Relaxed point defects in Zn3Al5InSe12 (C2)

Each is one defect in a periodic cell, named by the atoms that it adds and removes. Nearby atoms may have rearranged, and its site needn't be the most stable one. Unless it was free, the lattice is the bulk crystal's, which may come from another functional.

In in place of one Se atom (Al15In4Se35Zn9, charge +1), relaxed in r2SCAN+rVV10:
63
Lattice="0 -11.0731 0 -5.2219 -5.5366 -10.4983 10.5202 -5.5366 -5.2486" pbc="T T T"
Al 1.749 -16.811 -13.929
Se 6.229 -12.664 -13.779
Zn 4.399 -19.404 -13.231
Al 4.395 -14.118 -13.111
Se 0.144 -9.893 -13.15
Se 2.628 -12.661 -12.373
Al 7.015 -16.853 -12.277
Se 2.69 -18.035 -12.144
Se 5.076 -15.65 -11.389
Al 0.871 -14.019 -11.397
Se 5.464 -9.88 -11.363
Se -3.466 -9.917 -11.322
Zn 0.901 -8.382 -11.344
In 7.291 -11.943 -10.781
In -5.194 -16.522 -10.464
Se -0.699 -12.484 -10.458
Se -0.978 -6.955 -10.476
In 3.417 -11.097 -10.382
Al 5.969 -14.062 -9.78
Zn -2.579 -13.907 -9.672
Se 1.756 -15.466 -9.627
Al -2.564 -8.481 -9.585
Zn 6.158 -8.359 -9.545
Se 1.506 -9.748 -9.442
Se -4.359 -12.473 -8.879
Se 4.372 -6.886 -8.854
Al -0.053 -5.717 -8.654
Se 4.355 -12.697 -8.538
Se 7.072 -15.341 -8.032
Se -1.738 -9.903 -7.869
Se -1.821 -15.411 -7.782
Al 2.58 -14.092 -7.811
Se 7.013 -9.856 -7.8
Zn 2.679 -8.308 -7.845
Se 0.833 -12.6 -7.134
Al 5.369 -5.674 -7.102
Se 0.933 -6.845 -6.835
Zn -0.483 -8.63 -6.254
Zn 7.905 -13.86 -6.209
Se 3.766 -9.782 -6.246
Se 3.53 -15.462 -6.058
Al -0.871 -13.955 -6.117
Al 7.892 -8.433 -6.127
Se 6.042 -12.481 -5.285
Se -2.514 -12.497 -5.197
In 1.831 -11.043 -5.213
Se 6.297 -6.901 -5.246
Se 8.792 -9.928 -4.428
Zn 4.432 -8.334 -4.412
Se 0.223 -4.218 -4.409
Se 8.53 -15.319 -4.316
Al 4.471 -14.006 -4.34
Se -0.192 -9.819 -4.233
Se 2.644 -6.896 -3.608
Al -1.647 -5.498 -3.579
Se 2.794 -12.587 -3.308
Se 5.204 -9.876 -2.595
Zn 0.911 -8.298 -2.623
Al 0.983 -2.894 -2.567
Se -0.868 -6.857 -1.798
Al 3.59 -5.726 -1.815
Se -0.86 -1.545 -1.846
Se 1.995 -9.799 -1.007

In in place of one Se atom (Al15In4Se35Zn9, charge +3), loosely relaxed in r2SCAN+rVV10:
63
Lattice="0 -11.0731 0 -5.2219 -5.5366 -10.4983 10.5202 -5.5366 -5.2486" pbc="T T T"
Al 1.724 -16.797 -13.951
Se 6.186 -12.63 -13.852
Zn 4.407 -19.391 -13.159
Al 4.398 -14.071 -13.152
Se 2.612 -12.626 -12.441
Se 2.707 -17.943 -12.158
Al 0.861 -13.957 -11.483
Se 5.485 -9.783 -11.521
Se 5.263 -15.447 -11.361
Zn 1.005 -8.367 -11.381
Se -3.485 -9.913 -11.333
Se -0.751 -12.48 -10.525
Se 7.705 -12.432 -10.541
In 3.514 -11.026 -10.549
Se -0.918 -7.011 -10.466
Se 1.806 -15.429 -9.698
Zn -2.668 -13.874 -9.703
Zn 6.151 -8.362 -9.697
Al 6.124 -14.005 -9.6
Al -2.614 -8.451 -9.559
Se 1.533 -9.792 -9.484
Al -0.156 -16.528 -8.907
Se -4.391 -12.41 -8.892
Se 4.38 -6.819 -8.924
Se 4.42 -12.609 -8.613
Al 8.643 -11.265 -8.645
Zn 2.982 -8.531 -8.084
Se 7.127 -15.375 -7.94
Al 2.637 -14.014 -7.908
Se -1.624 -9.891 -7.924
Se -1.873 -15.422 -7.792
Se 6.896 -9.856 -7.846
Se 0.821 -12.636 -7.188
Al -3.443 -11.269 -7.088
Al 5.401 -5.72 -7.112
Se 9.653 -12.403 -6.875
Al -0.92 -13.953 -6.167
Se 3.732 -9.776 -6.216
Al 7.873 -8.476 -6.172
Se 3.527 -15.442 -6.137
Zn 7.892 -13.891 -6.079
In 1.419 -6.47 -6.023
Zn -1.293 -8.641 -5.897
In 10.482 -16.56 -5.262
Se 5.99 -12.471 -5.306
In 1.763 -11.066 -5.277
Se 6.291 -6.927 -5.251
Se -2.497 -12.456 -5.223
Se 8.767 -9.924 -4.431
Zn 4.506 -8.381 -4.398
Se -0.025 -4.381 -4.425
Se 8.525 -15.334 -4.255
Al 4.439 -13.975 -4.32
Se -0.142 -9.782 -4.201
Se 2.629 -6.984 -3.594
Se 2.675 -12.649 -3.356
Se 5.367 -4.342 -2.686
Se 5.157 -9.903 -2.587
Al 0.89 -2.979 -2.604
Zn 0.845 -8.336 -2.494
Se -0.921 -1.577 -1.938
Al 3.571 -5.632 -1.827
Se 1.986 -9.851 -0.993

In in place of one Se atom (Al15In4Se35Zn9, charge -1), loosely relaxed in r2SCAN+rVV10:
63
Lattice="0 -11.0731 0 -5.2219 -5.5366 -10.4983 10.5202 -5.5366 -5.2486" pbc="T T T"
In 5.42 -21.904 -15.486
Se 3.535 -15.432 -14.861
Al 1.706 -16.755 -13.936
In 6.334 -12.557 -13.607
Zn 4.36 -19.362 -13.206
Se 0.147 -9.879 -13.175
Al 4.352 -14.06 -12.95
Se 2.457 -12.69 -12.358
Se 2.708 -17.915 -12.157
Se 5.445 -9.824 -11.57
Al 0.76 -14.02 -11.367
Zn 1.012 -8.363 -11.385
Se 5.244 -15.619 -11.251
Se -3.418 -9.882 -11.28
Se 7.733 -12.55 -10.638
In 3.486 -11.082 -10.555
Se -0.834 -6.964 -10.592
Se -0.749 -12.441 -10.458
Se 1.778 -15.447 -9.659
Zn -2.635 -13.865 -9.737
Zn 6.126 -8.391 -9.701
Al 6.171 -14.093 -9.635
Se 1.591 -9.788 -9.512
Al -2.347 -8.454 -9.474
Se -4.374 -12.423 -8.864
Al 8.66 -11.212 -8.785
Se 4.369 -6.927 -8.848
Se 4.458 -12.68 -8.659
Al -0.024 -5.742 -8.715
Se -1.81 -15.417 -7.898
Se 7.13 -15.403 -7.911
Al 2.668 -14.08 -7.882
Se -1.485 -10.059 -7.881
Se 6.928 -9.856 -7.861
Zn 2.636 -8.329 -7.848
Se 0.886 -12.669 -7.142
Al -3.397 -11.262 -7.075
Al 5.372 -5.739 -7.089
Se 9.625 -12.341 -6.989
Se 0.887 -6.898 -6.889
Al -0.881 -14.024 -6.188
Se 3.707 -9.801 -6.238
Al 7.916 -8.466 -6.151
Se 3.549 -15.461 -6.115
Zn 7.863 -13.778 -6.149
Zn -0.837 -8.443 -6.134
Se 5.948 -12.422 -5.281
Se -2.485 -12.538 -5.24
In 1.75 -11.034 -5.212
Se 6.283 -6.967 -5.246
Zn 4.377 -8.348 -4.409
Se 0.009 -4.362 -4.413
Se 8.456 -15.196 -4.344
Al 4.433 -14.008 -4.346
Se -0.212 -9.785 -4.226
Se 2.642 -6.811 -3.661
Se 2.664 -12.688 -3.359
Zn 0.876 -8.21 -2.692
Se 5.119 -9.883 -2.588
Al 0.866 -2.996 -2.551
Al 3.562 -5.676 -1.822
Se -0.831 -1.556 -1.738
Se 1.943 -9.667 -1.12

In in place of one Se atom (Al15In4Se35Zn9, charge -3), relaxed in r2SCAN+rVV10:
63
Lattice="0 -11.0731 0 -5.2219 -5.5366 -10.4983 10.5202 -5.5366 -5.2486" pbc="T T T"
In 5.465 -11.473 -15.405
Al 4.944 -13.82 -13.432
Zn 4.339 -19.367 -13.274
In 6.642 -11.893 -12.868
Se 2.606 -12.786 -12.44
Se 2.655 -17.941 -12.203
Al 0.821 -13.972 -11.459
Se 5.289 -15.503 -11.371
Se 5.377 -9.65 -11.437
Zn 0.882 -8.318 -11.368
In 3.432 -11.137 -10.668
Se -0.78 -12.47 -10.528
Se -1.01 -7.04 -10.508
Se 7.893 -12.611 -10.345
Zn -2.719 -13.865 -9.813
Se 1.734 -15.448 -9.688
Al 6.145 -14.116 -9.641
Zn 6.175 -8.3 -9.603
Se 1.584 -9.797 -9.548
Al -2.998 -8.267 -9.333
Se -4.373 -12.402 -8.833
Se 4.365 -6.867 -8.848
Al -0.08 -5.773 -8.762
Se 4.432 -12.682 -8.687
Al 8.744 -11.237 -8.594
Se -1.619 -9.937 -7.979
Se 7.094 -15.41 -7.891
Se -1.739 -15.289 -7.909
Al 2.646 -14.087 -7.924
Se 6.917 -9.891 -7.855
Zn 2.635 -8.33 -7.904
Se 0.895 -12.645 -7.133
Al -3.39 -11.215 -7.055
Al 5.341 -5.719 -7.057
Se 0.887 -6.897 -6.93
Se 9.7 -12.415 -6.833
Se 3.737 -9.788 -6.279
Zn -0.81 -8.489 -6.208
Al 7.897 -8.492 -6.174
Se 3.506 -15.447 -6.113
Al -0.863 -13.987 -6.145
Zn 7.92 -13.889 -6.062
Se 5.972 -12.47 -5.296
Se 6.276 -6.969 -5.252
Se -2.46 -12.497 -5.225
In 1.808 -11.033 -5.22
Se 8.717 -9.891 -4.428
Zn 4.392 -8.368 -4.409
Se 0.013 -4.407 -4.434
Se 8.593 -15.348 -4.338
Al 4.43 -14.009 -4.349
Se -0.168 -9.793 -4.27
Se 2.62 -6.886 -3.676
Al 6.927 -11.186 -3.476
Se 2.662 -12.689 -3.362
Se 5.363 -4.357 -2.704
Se 5.097 -9.904 -2.596
Zn 0.9 -8.313 -2.612
Al 0.845 -3.031 -2.603
Se -0.937 -1.598 -1.963
Al 3.533 -5.674 -1.875
Se 1.847 -9.817 -1.032
Se 1.768 -4.37 -0.888

In in place of one Se atom (Al15In4Se35Zn9, charge +2, atomic moments summing to 0.5 μB), relaxed in r2SCAN+rVV10:
63
Lattice="0 -11.0731 0 -5.2219 -5.5366 -10.4983 10.5202 -5.5366 -5.2486" pbc="T T T"
Se 6.205 -12.637 -13.862
Zn 4.428 -19.369 -13.172
Al 4.409 -14.068 -13.165
Se 2.609 -12.625 -12.484
Se 2.692 -17.953 -12.175
Se -3.219 -15.362 -11.481
Al 0.862 -13.952 -11.48
Se 5.493 -9.781 -11.539
Se 5.265 -15.441 -11.368
Zn 0.949 -8.337 -11.374
Se -3.457 -9.894 -11.309
In 3.522 -11.044 -10.587
Se -0.745 -12.456 -10.545
Se 7.719 -12.452 -10.533
Se -0.871 -6.936 -10.395
Se 1.848 -15.365 -9.744
Zn -2.61 -13.884 -9.671
Zn 6.155 -8.359 -9.713
Al 6.125 -13.996 -9.606
Se 1.539 -9.812 -9.522
Al -2.535 -8.424 -9.542
Se -4.35 -12.398 -8.89
Se 4.371 -6.83 -8.943
Al 0.075 -5.55 -8.671
Se 4.431 -12.587 -8.617
Al 8.629 -11.26 -8.648
Zn 3.007 -8.576 -8.134
Se 7.086 -15.378 -7.93
Al 2.644 -14.008 -7.924
Se -1.596 -9.846 -7.862
Se -1.809 -15.417 -7.829
Se 6.879 -9.853 -7.844
Se 0.829 -12.629 -7.172
Al -3.417 -11.237 -7.085
Al 5.346 -5.714 -7.108
Se 9.66 -12.407 -6.895
Al -0.933 -13.96 -6.189
Se 3.671 -9.754 -6.196
Al 7.854 -8.478 -6.168
Se 3.477 -15.458 -6.147
Zn 7.89 -13.877 -6.094
In 1.006 -6.64 -6.104
Zn -1.09 -8.562 -5.829
In 10.509 -16.557 -5.265
Se 5.979 -12.472 -5.314
Se 6.273 -6.92 -5.261
Se -2.497 -12.455 -5.226
In 1.72 -11.07 -5.237
Al 4.426 -14.005 -4.36
Se 8.756 -9.927 -4.434
Zn 4.461 -8.338 -4.393
Se -0.044 -4.383 -4.429
Se 8.544 -15.318 -4.272
Se -0.221 -9.92 -4.087
Se 2.58 -6.939 -3.641
Al 6.925 -11.256 -3.458
Se 2.688 -12.667 -3.354
Se 5.355 -4.337 -2.693
Se 5.149 -9.877 -2.604
Al 0.903 -2.996 -2.597
Zn 0.857 -8.36 -2.538
Al 3.554 -5.647 -1.855
Se -0.917 -1.602 -1.916

In in place of one Se atom (Al15In4Se35Zn9, charge -2, atomic moments summing to 0.4 μB), loosely relaxed in r2SCAN+rVV10:
63
Lattice="0 -11.0731 0 -5.2219 -5.5366 -10.4983 10.5202 -5.5366 -5.2486" pbc="T T T"
In 5.415 -11.017 -15.493
In 6.43 -12.419 -13.404
Zn 4.367 -19.364 -13.216
Al 4.472 -14.014 -13.062
Se 2.486 -12.723 -12.391
Se 2.696 -17.917 -12.174
Se 5.448 -9.75 -11.518
Al 0.773 -14.017 -11.393
Zn 0.991 -8.357 -11.381
Se 5.264 -15.598 -11.282
Se -3.426 -9.903 -11.327
In 3.497 -11.098 -10.612
Se -0.872 -6.995 -10.586
Se 7.801 -12.531 -10.504
Se -0.752 -12.449 -10.483
Se 1.749 -15.454 -9.663
Zn -2.649 -13.87 -9.747
Zn 6.135 -8.344 -9.666
Al 6.175 -14.081 -9.649
Se 1.599 -9.81 -9.537
Al -2.503 -8.418 -9.458
Se -4.369 -12.412 -8.862
Se 4.356 -6.9 -8.837
Se 4.445 -12.683 -8.678
Al 8.701 -11.229 -8.679
Al -0.068 -5.757 -8.724
Se -1.798 -15.377 -7.888
Se 7.117 -15.393 -7.907
Al 2.657 -14.08 -7.9
Se -1.509 -10.032 -7.907
Zn 2.623 -8.337 -7.878
Se 6.926 -9.859 -7.847
Se 0.893 -12.66 -7.133
Al -3.387 -11.254 -7.073
Al 5.365 -5.725 -7.079
Se 9.675 -12.358 -6.891
Se 0.881 -6.904 -6.909
Se 3.711 -9.792 -6.252
Al -0.875 -14.015 -6.172
Al 7.911 -8.466 -6.161
Se 3.534 -15.455 -6.118
Zn 7.882 -13.806 -6.124
Zn -0.849 -8.442 -6.144
Se 5.942 -12.438 -5.294
Se -2.468 -12.518 -5.23
In 1.763 -11.024 -5.21
Se 6.285 -6.957 -5.244
Se 8.722 -9.904 -4.386
Zn 4.388 -8.347 -4.414
Se 0.016 -4.377 -4.41
Se 8.487 -15.231 -4.337
Al 4.423 -14.007 -4.347
Se -0.2 -9.777 -4.23
Se 2.638 -6.833 -3.678
Al 6.915 -11.219 -3.455
Se 2.659 -12.684 -3.358
Zn 0.887 -8.233 -2.661
Se 5.364 -4.346 -2.689
Se 5.107 -9.892 -2.596
Al 0.855 -3.006 -2.568
Al 3.556 -5.683 -1.847
Se -0.883 -1.566 -1.85
Se 1.922 -9.706 -1.097

In in place of one Zn atom (Al15In4Se36Zn8, charge +1), loosely relaxed in r2SCAN+rVV10:
63
Lattice="0 -11.0731 0 -5.2219 -5.5366 -10.4983 10.5202 -5.5366 -5.2486" pbc="T T T"
Se 6.206 -12.655 -13.862
Se 0.137 -9.869 -13.162
In 4.416 -19.379 -13.129
Al 4.411 -14.066 -13.128
Se 2.621 -12.648 -12.397
Se 2.596 -17.889 -12.091
Se 5.286 -15.453 -11.351
Al 0.869 -14 -11.407
Se 5.543 -9.866 -11.427
Se -3.465 -9.912 -11.347
Zn 0.848 -8.378 -11.315
Se -0.694 -12.457 -10.483
Se 7.779 -12.48 -10.517
In 3.496 -11.067 -10.458
Se -0.994 -6.921 -10.522
Se 1.772 -15.446 -9.658
Zn -2.536 -13.911 -9.682
Al 6.195 -14.007 -9.596
Al -2.559 -8.466 -9.6
Zn 6.175 -8.339 -9.602
Se 1.569 -9.773 -9.481
Se -4.288 -12.348 -8.919
Se 4.38 -6.883 -8.886
Al 8.712 -11.25 -8.672
Al -0.05 -5.71 -8.67
Se 4.447 -12.668 -8.59
Se 7.121 -15.416 -7.924
Al 2.639 -14.077 -7.864
Se -1.608 -9.845 -7.913
Zn 2.666 -8.299 -7.855
Se -1.833 -15.405 -7.837
Se 6.933 -9.889 -7.82
Se 0.855 -12.648 -7.145
Al -3.369 -11.201 -7.055
Al 5.339 -5.715 -7.09
Se 9.674 -12.42 -6.878
Se 0.926 -6.87 -6.887
Se 3.746 -9.791 -6.254
Al -0.884 -14.007 -6.16
Al 7.856 -8.467 -6.16
Se 3.518 -15.462 -6.092
Zn 7.894 -13.878 -6.137
Zn -0.826 -8.335 -6.077
Se 6.016 -12.489 -5.271
In 1.766 -11.004 -5.256
Se -2.483 -12.488 -5.242
Se 6.273 -6.937 -5.243
Se 8.762 -9.916 -4.409
Zn 4.37 -8.33 -4.425
Se 0.016 -4.387 -4.415
Se 8.509 -15.414 -4.318
Al 4.418 -14.009 -4.348
Se -0.21 -9.795 -4.245
Se 2.606 -6.869 -3.626
Al 6.899 -11.202 -3.455
Se 2.676 -12.65 -3.37
Se 5.139 -9.848 -2.592
Zn 0.878 -8.304 -2.647
Al 0.891 -3.002 -2.642
Se -0.916 -1.593 -1.923
Al 3.578 -5.716 -1.837
Se 1.965 -9.774 -1.016
In 0.033 -11.071 -0.051

In in place of one Zn atom (Al15In4Se36Zn8, charge -1), relaxed in r2SCAN+rVV10:
63
Lattice="0 -11.0731 0 -5.2219 -5.5366 -10.4983 10.5202 -5.5366 -5.2486" pbc="T T T"
In 5.278 -11.115 -15.677
Se 3.433 -20.763 -14.65
Se 6.161 -12.87 -13.856
Se 5.632 -17.009 -13.833
Al 4.606 -14.668 -13.203
Zn 4.406 -19.095 -13.101
Se 2.826 -12.953 -12.505
Se 2.528 -17.864 -12.165
Se 5.507 -9.68 -11.659
Al 0.931 -14.012 -11.486
Zn 0.889 -8.383 -11.371
Se -3.385 -9.922 -11.346
Se 5.405 -15.345 -10.981
In 3.573 -11.114 -10.759
Se -0.602 -12.481 -10.554
Se 7.843 -12.421 -10.473
Se -0.937 -6.958 -10.485
Se 1.819 -15.431 -9.675
Zn 6.164 -8.377 -9.748
Se 1.669 -9.849 -9.61
Al -2.504 -8.496 -9.562
Al 6.271 -13.843 -9.398
In -3.012 -13.74 -9.435
Se 4.413 -6.919 -8.906
Se 4.425 -12.505 -8.602
Al 8.774 -11.218 -8.634
Al 0.086 -5.775 -8.648
Al 2.669 -14.003 -7.938
Se -1.544 -9.864 -7.864
Se 6.906 -9.878 -7.935
Zn 2.736 -8.411 -7.946
Se 7.155 -15.372 -7.811
Se -1.685 -4.563 -7.692
Se 0.852 -12.647 -7.16
Se 9.577 -7.129 -7.137
Al 5.311 -5.675 -7.126
Al -3.37 -11.045 -6.856
Se 1.065 -6.975 -6.897
Se 9.704 -12.431 -6.847
Al 7.701 -8.399 -6.268
Se 3.471 -15.438 -6.165
Al -0.819 -14.084 -6.164
Se 3.763 -9.82 -6.231
Zn -0.785 -8.304 -6.078
Zn 7.934 -13.881 -6.008
Se -2.427 -12.559 -5.268
Se 5.954 -12.534 -5.323
In 1.76 -11.02 -5.253
Se 6.203 -6.863 -5.261
Se 8.443 -9.892 -4.603
Al 4.388 -14.049 -4.384
Zn 4.341 -8.321 -4.418
Se 0.09 -4.378 -4.353
Se -0.223 -9.803 -4.264
Se 2.567 -6.899 -3.601
Al 6.769 -11.229 -3.498
Se 2.68 -12.671 -3.377
Se 5.364 -4.356 -2.721
Se 5.052 -9.852 -2.589
Zn 0.869 -8.39 -2.591
Al 0.894 -2.986 -2.57
Al 3.63 -5.755 -1.853
Se 1.929 -9.983 -1.085

In in place of one Al atom (Al14In4Se36Zn9, charge -2), relaxed in r2SCAN+rVV10:
63
Lattice="0 -11.0731 0 -5.2219 -5.5366 -10.4983 10.5202 -5.5366 -5.2486" pbc="T T T"
In 5.331 -11.158 -15.553
Se 3.384 -20.81 -14.713
Se 6.076 -12.849 -13.77
Zn 4.45 -19.317 -13.114
In 3.604 -14.696 -12.566
Se 2.312 -12.134 -12.48
Se 2.626 -17.96 -12.221
Al 0.981 -13.868 -11.51
Se 5.518 -9.747 -11.527
Se -3.472 -9.88 -11.333
Zn 0.905 -8.359 -11.33
Se 5.689 -15.621 -11.087
In 3.517 -10.972 -10.559
Se -0.765 -12.513 -10.491
Se 7.839 -12.44 -10.535
Se -0.984 -6.937 -10.517
Se 1.756 -15.405 -9.684
Zn -2.636 -13.891 -9.667
Zn 6.194 -8.297 -9.736
Al 6.368 -14.025 -9.539
Al -2.631 -8.4 -9.533
Se 1.607 -9.722 -9.448
Se 4.41 -6.865 -8.87
Se -4.313 -12.356 -8.816
Se 4.485 -12.693 -8.725
Al 8.744 -11.232 -8.681
Al -0.037 -5.69 -8.703
Se 6.923 -9.855 -7.962
Se -1.51 -9.838 -7.976
Al 2.707 -14.081 -7.933
Zn 2.689 -8.255 -7.853
Se -1.812 -15.421 -7.839
Se 7.206 -15.386 -7.782
Se 0.909 -12.679 -7.182
Al -3.201 -11.248 -7.056
Al 5.384 -5.695 -7.087
Se 0.942 -6.822 -6.893
Se 3.746 -9.78 -6.267
Al -0.799 -14.077 -6.172
Al 7.831 -8.512 -6.224
Se 3.52 -15.464 -6.13
Zn -0.814 -8.323 -6.133
Zn 7.92 -13.846 -6.011
Se 5.939 -12.492 -5.319
In 1.761 -11.009 -5.3
Se 6.277 -6.956 -5.264
Se -2.323 -12.547 -5.235
Se 8.696 -10.078 -4.712
Al 4.355 -13.98 -4.373
Zn 4.383 -8.341 -4.418
Se 0.092 -4.395 -4.376
Se -0.201 -9.781 -4.292
Se 2.603 -6.905 -3.604
Al 6.914 -11.194 -3.537
Se 2.635 -12.613 -3.381
Se 5.25 -4.278 -2.683
Se 5.16 -9.816 -2.613
Zn 0.888 -8.374 -2.614
Al 0.856 -2.959 -2.588
Se -0.929 -1.552 -1.878
Al 3.539 -5.71 -1.806
Se -0.825 -6.918 -1.674
Se 1.908 -9.84 -0.953

In in place of one Al atom (Al14In4Se36Zn9, charge -1, atomic moments summing to 0.7 μB), relaxed in r2SCAN+rVV10:
63
Lattice="0 -11.0731 0 -5.2219 -5.5366 -10.4983 10.5202 -5.5366 -5.2486" pbc="T T T"
Se 3.357 -20.871 -14.724
Zn 4.422 -19.366 -13.128
Se -0.057 -15.386 -13.06
In 4.399 -14.094 -13.093
Se 0.093 -9.853 -13.144
Se 2.357 -12.431 -12.376
Se 2.686 -17.928 -12.186
Se 5.472 -9.794 -11.518
Al 0.82 -13.925 -11.379
Se -3.476 -9.891 -11.314
Zn 0.97 -8.341 -11.338
Se 5.436 -15.655 -11.082
Se -0.9 -6.919 -10.57
In -5.196 -16.564 -10.504
Se 7.787 -12.505 -10.533
In 3.494 -11.024 -10.507
Se -0.796 -12.46 -10.421
Se 1.792 -15.422 -9.692
Zn -2.658 -13.89 -9.65
Zn 6.148 -8.328 -9.728
Al -2.52 -8.393 -9.625
Al 6.283 -14.073 -9.541
Se 1.567 -9.757 -9.462
Se -4.366 -12.386 -8.823
Se 4.377 -6.909 -8.832
Se 4.477 -12.687 -8.655
Al 8.689 -11.263 -8.691
Al -0.015 -5.701 -8.706
Se -4.091 -6.929 -8.642
Al 2.688 -14.076 -7.901
Se 6.887 -9.878 -7.943
Se -1.625 -9.837 -7.938
Se -1.784 -15.405 -7.848
Se 7.171 -15.414 -7.799
Zn 2.655 -8.312 -7.835
Se 0.894 -12.666 -7.157
Se 9.579 -7.145 -7.122
Al 5.362 -5.726 -7.065
Al -3.345 -11.249 -7.028
Se 9.669 -12.444 -6.922
Se 0.925 -6.85 -6.889
Al -0.835 -14.041 -6.162
Se 3.74 -9.795 -6.227
Al 7.784 -8.529 -6.214
Se 3.511 -15.475 -6.111
Zn -0.829 -8.34 -6.126
Zn 7.907 -13.869 -6.018
Se 5.947 -12.515 -5.278
In 1.76 -11.025 -5.259
Se -2.401 -12.527 -5.229
Se 6.268 -6.968 -5.231
Se 8.647 -10.083 -4.652
Zn 4.384 -8.359 -4.38
Se 0.029 -4.409 -4.386
Al 4.376 -14.026 -4.34
Se -0.202 -9.78 -4.274
Se 2.632 -6.856 -3.62
Al 6.9 -11.239 -3.48
Se 2.636 -12.66 -3.361
Zn 0.891 -8.298 -2.667
Al 0.851 -3.002 -2.604
Al 3.557 -5.706 -1.796
Se 1.957 -9.756 -1.037

Zn in place of one Al atom (Al39In8Se96Zn25, charge -1), relaxed in r2SCAN+rVV10:
168
Lattice="3.5322 -11.0731 -10.4979 3.5322 11.0731 -10.4979 15.7421 0 5.2497" pbc="T T T"
Se 10.467 1.204 -18.332
Se 13.197 -1.344 -17.38
Se 7.268 1.298 -16.751
Se 15.803 1.155 -16.587
Al 11.388 2.606 -16.65
Se 9.537 -1.398 -15.766
In 5.302 0.07 -15.741
Se 12.301 1.155 -14.905
Zn 7.924 2.738 -14.909
Al 7.958 -2.929 -14.836
Al 16.719 2.607 -14.844
Se 12.08 -4.246 -14.747
Se 20.837 1.298 -14.743
Se 14.911 -1.346 -14.114
Se 6.153 4.188 -14.101
Se 6.202 -1.585 -13.858
Al 10.471 -0.172 -13.921
Se 14.959 3.951 -13.863
Se 8.885 -4.328 -13.155
Se 17.637 1.204 -13.161
Zn 13.171 -2.769 -13.127
Se 8.701 1.204 -13.088
Al 13.169 2.538 -13.122
Zn 4.419 2.764 -13.113
Se 8.895 6.738 -13.139
Al 4.428 8.075 -13.137
Se 20.135 -1.583 -12.379
Se 11.376 3.951 -12.386
Al 7.106 -5.701 -12.317
Al 15.869 -0.173 -12.326
Al 7.117 5.365 -12.322
Se 20.179 4.206 -12.153
Se 11.441 -1.342 -12.138
Se 14.259 -4.247 -11.51
Se 5.502 1.29 -11.503
Al 18.381 -2.936 -11.401
Al 9.621 2.603 -11.404
Se 5.291 -4.369 -11.328
Zn 9.667 -2.8 -11.336
Se 14.041 1.16 -11.337
Zn 18.431 2.739 -11.347
Se 5.283 6.694 -11.339
Zn 9.663 8.259 -11.334
Se 8.046 -6.936 -10.477
Se 16.526 -6.938 -10.52
In 12.293 -5.474 -10.495
Se 7.792 -1.392 -10.527
Se 16.798 -1.403 -10.484
Se 8.046 4.133 -10.478
Se 16.527 4.139 -10.521
In 12.28 5.599 -10.5
Se 7.775 9.672 -10.514
In 3.58 0.011 -10.448
Se 19.288 -4.377 -9.655
Zn 14.909 -2.813 -9.66
Se 10.536 1.162 -9.658
Zn 6.153 2.72 -9.665
Se 19.28 6.705 -9.665
Zn 6.143 -8.334 -9.648
Al 6.183 -2.894 -9.578
Al 14.956 2.606 -9.589
Al 6.193 8.138 -9.595
Se 10.32 -4.246 -9.498
Se 19.068 1.298 -9.499
Se 10.314 6.825 -9.484
Se 13.139 -1.345 -8.869
Se 4.384 4.185 -8.86
Se 4.395 -6.866 -8.842
Al 17.454 -5.709 -8.674
Al 8.707 -0.176 -8.675
Al 17.466 5.371 -8.678
Al 8.703 10.9 -8.67
Se 13.198 -7.123 -8.61
Se 4.493 -1.559 -8.584
Se 13.194 3.954 -8.616
Se 4.438 9.49 -8.618
Al 11.405 -8.535 -7.871
Zn 2.65 -8.283 -7.874
Se 7.12 -4.326 -7.915
Se 15.677 -4.335 -7.855
Zn 2.65 -3.005 -7.872
Al 20.146 -2.997 -7.857
Zn 11.404 -2.767 -7.872
Se 15.872 1.201 -7.908
Al 11.406 2.538 -7.872
Zn 2.651 2.744 -7.872
Se 7.115 6.74 -7.908
Al 2.65 8.076 -7.873
Zn 11.403 8.304 -7.869
Se 6.936 1.203 -7.839
Se 15.688 6.744 -7.84
Se 9.614 -7.122 -7.134
Se 18.361 -1.591 -7.113
Al 14.1 -0.182 -7.075
Se 9.613 3.953 -7.135
Al 5.344 5.356 -7.076
Se 18.372 9.488 -7.138
Al 14.101 10.902 -7.075
Al 5.328 -5.668 -7.043
Se 18.421 -6.886 -6.896
Se 9.67 -1.342 -6.884
Se 18.425 4.2 -6.888
Se 12.491 -4.246 -6.253
Se 3.718 1.276 -6.238
Al 7.856 2.601 -6.157
Se 12.495 6.826 -6.25
Al 16.617 8.143 -6.16
Zn 16.65 -8.336 -6.086
Al 16.609 -2.968 -6.136
Zn 7.895 -2.814 -6.1
Se 12.271 1.158 -6.088
Zn 16.684 2.711 -6.084
Se 3.52 6.695 -6.088
Zn 7.895 8.265 -6.09
Se 3.532 -4.4 -6.049
In 19.272 -11.002 -5.255
Se 14.754 -6.939 -5.273
Se 6.014 -1.407 -5.259
Se 14.775 4.125 -5.268
Se 6.288 -6.94 -5.226
In 10.521 -5.471 -5.249
Se 15.027 -1.407 -5.239
Se 6.273 4.128 -5.232
In 10.521 5.598 -5.249
Se 15.036 9.674 -5.232
Se 17.507 -4.398 -4.445
Al 4.433 -2.968 -4.362
Zn 13.147 -2.814 -4.399
Se 8.769 1.158 -4.407
Zn 4.368 2.718 -4.411
Se 17.52 6.696 -4.407
Zn 13.148 8.263 -4.409
Se 17.327 1.272 -4.255
Al 13.187 2.602 -4.341
Se 8.549 -4.246 -4.246
Se 11.373 -1.342 -3.613
Se 2.62 4.2 -3.61
Al 15.711 -5.669 -3.454
Se 2.681 -1.592 -3.385
Al 6.94 -0.183 -3.421
Se 11.428 3.952 -3.364
Al 15.697 5.354 -3.421
Se 14.103 1.204 -2.658
Se 13.92 -4.326 -2.582
Zn 9.637 -2.768 -2.626
Se 5.17 1.202 -2.588
Al 9.636 2.537 -2.623
Se 13.927 6.738 -2.59
Se 16.551 -1.559 -1.913
Se 7.848 3.954 -1.882
Al 12.333 -0.177 -1.822
Se 7.902 -1.346 -1.628
Se 16.658 4.185 -1.636
Se 10.721 -4.245 -0.999
Se 1.973 1.299 -0.998
Al 14.859 -2.895 -0.92
Al 6.087 2.605 -0.908
Se 10.504 1.16 -0.838
Zn 14.888 2.721 -0.832
Se 13.25 -1.394 0.028
In 17.465 0.013 -0.048
Zn 11.374 -2.8 0.84
Se 6.999 1.161 0.842
Al 11.421 2.603 0.906
Se 15.539 1.289 1.005
Se 9.6 -1.341 1.64
Se 12.34 1.204 2.591
Zn 16.624 2.764 2.613
